Relaxed structures: Ta10W

Films of Ta10W with (001) faces were cut to different thicknesses. Each has the bulk's composition, and bare surfaces. Indices refer to the conventional cell of the ordered crystal (C2/m). On the cubic axes of the simpler crystal in which Ta and W aren't told apart, (001) is of the type {433}. The in-plane lattice was held at the bulk's, and all atoms relaxed.

Ta10W (C2/m), relaxed in PBEsol:
{"group": "C2/m", "cell": {"a": 13.484, "b": 4.616, "c": 7.119, "beta": 119.99}, "sites": [["Ta", "4i", 0.0465, 0.5, 0.7256], ["Ta", "4i", 0.0895, 0, 0.4477], ["Ta", "4i", 0.1337, 0.5, 0.178], ["Ta", "4i", 0.1802, 0, 0.9101], ["Ta", "4i", 0.2263, 0.5, 0.6341], ["W", "2a", 0, 0, 0]]}

The (001) surface of Ta10W (C2/m), 6.2 Å film, relaxed in r2SCAN:
11
Lattice="4.6553 0 0 -2.3276 6.788 0 0 0 18.5198" pbc="T T F"
Ta 2.328 3.467 6.765
Ta 2.328 0.694 7.189
Ta 0 4.745 7.587
Ta 0 2.032 8.151
Ta 2.328 5.95 8.591
W 2.328 3.203 9.26
Ta 2.328 0.456 9.929
Ta 0 4.375 10.368
Ta 0 1.662 10.933
Ta 2.328 5.713 11.331
Ta 2.328 2.94 11.755

The (001) surface of Ta10W (C2/m), 6.2 Å film, relaxed in PBEsol:
11
Lattice="4.6159 0 0 -2.3079 6.7422 0 0 0 18.5198" pbc="T T F"
Ta 2.308 3.446 6.767
Ta 2.308 0.709 7.196
Ta 0 4.716 7.6
Ta 0 2.012 8.164
Ta 2.308 5.906 8.607
W 2.308 3.182 9.26
Ta 2.308 0.457 9.913
Ta 0 4.351 10.356
Ta 0 1.647 10.92
Ta 2.308 5.655 11.323
Ta 2.308 2.918 11.753

The (001) surface of Ta10W (C2/m), 12.3 Å film, relaxed in r2SCAN:
22
Lattice="4.6553 0 0 -2.3276 6.788 0 0 0 24.6856" pbc="T T F"
Ta 2.328 3.441 6.79
Ta 2.328 0.696 7.152
Ta 0 4.75 7.601
Ta 0 2.055 8.144
Ta 2.328 5.961 8.581
W 2.328 3.167 9.327
Ta 2.328 0.43 9.808
Ta 0 4.395 10.364
Ta 0 1.583 10.96
Ta 2.328 5.6 11.494
Ta 2.328 2.809 12.057
Ta 2.328 0.013 12.629
Ta 0 4.01 13.192
Ta 0 1.239 13.726
Ta 2.328 5.215 14.322
Ta 2.328 2.392 14.878
W 0 6.443 15.359
Ta 0 3.649 16.105
Ta 0 0.767 16.541
Ta 2.328 4.86 17.085
Ta 2.328 2.125 17.534
Ta 0 6.169 17.895

The (001) surface of Ta10W (C2/m), 12.3 Å film, relaxed in PBEsol:
22
Lattice="4.6159 0 0 -2.3079 6.7422 0 0 0 24.6856" pbc="T T F"
Ta 2.308 3.434 6.811
Ta 2.308 0.709 7.183
Ta 0 4.721 7.63
Ta 0 2.042 8.168
Ta 2.308 5.925 8.609
W 2.308 3.148 9.343
Ta 2.308 0.429 9.824
Ta 0 4.37 10.378
Ta 0 1.571 10.959
Ta 2.308 5.56 11.493
Ta 2.308 2.793 12.061
Ta 2.308 0.01 12.624
Ta 0 3.985 13.193
Ta 0 1.232 13.727
Ta 2.308 5.175 14.308
Ta 2.308 2.374 14.861
W 0 6.397 15.343
Ta 0 3.621 16.077
Ta 0 0.761 16.518
Ta 2.308 4.824 17.055
Ta 2.308 2.094 17.503
Ta 0 6.111 17.875

The (001) surface of Ta10W (C2/m), 18.5 Å film, relaxed in r2SCAN:
33
Lattice="4.6553 0 0 -2.3276 6.788 0 0 0 30.8514" pbc="T T F"
Ta 2.328 3.466 6.763
Ta 2.328 0.723 7.122
Ta 0 4.773 7.582
Ta 0 2.067 8.114
Ta 2.328 5.976 8.57
W 2.328 3.177 9.298
Ta 2.328 0.438 9.79
Ta 0 4.406 10.334
Ta 0 1.593 10.926
Ta 2.328 5.612 11.476
Ta 2.328 2.81 12.011
Ta 2.328 0.006 12.64
Ta 0 4.012 13.142
Ta 0 1.241 13.708
Ta 2.328 5.235 14.32
Ta 2.328 2.376 14.872
W 0 6.407 15.426
Ta 0 3.649 15.979
Ta 0 0.791 16.531
Ta 2.328 4.785 17.144
Ta 2.328 2.013 17.709
Ta 0 6.02 18.212
Ta 0 3.216 18.841
Ta 0 0.413 19.376
Ta 2.328 4.432 19.925
Ta 2.328 1.62 20.517
Ta 0 5.587 21.061
W 0 2.848 21.553
Ta 0 0.049 22.282
Ta 2.328 3.958 22.737
Ta 2.328 1.253 23.27
Ta 0 5.302 23.73
Ta 0 2.559 24.088

The (001) surface of Ta10W (C2/m), 18.5 Å film, relaxed in PBEsol:
33
Lattice="4.6159 0 0 -2.3079 6.7422 0 0 0 30.8514" pbc="T T F"
Ta 2.308 3.457 6.804
Ta 2.308 0.738 7.175
Ta 0 4.743 7.633
Ta 0 2.054 8.163
Ta 2.308 5.937 8.62
W 2.308 3.16 9.336
Ta 2.308 0.439 9.824
Ta 0 4.384 10.369
Ta 0 1.585 10.948
Ta 2.308 5.578 11.496
Ta 2.308 2.798 12.042
Ta 2.308 0.009 12.653
Ta 0 3.993 13.17
Ta 0 1.231 13.726
Ta 2.308 5.198 14.321
Ta 2.308 2.367 14.874
W 0 6.363 15.426
Ta 0 3.618 15.977
Ta 0 0.787 16.531
Ta 2.308 4.754 17.125
Ta 2.308 1.992 17.681
Ta 0 5.976 18.198
Ta 0 3.187 18.809
Ta 0 0.406 19.355
Ta 2.308 4.399 19.903
Ta 2.308 1.601 20.482
Ta 0 5.546 21.027
W 0 2.825 21.516
Ta 0 0.048 22.231
Ta 2.308 3.931 22.689
Ta 2.308 1.241 23.218
Ta 0 5.247 23.676
Ta 0 2.527 24.048
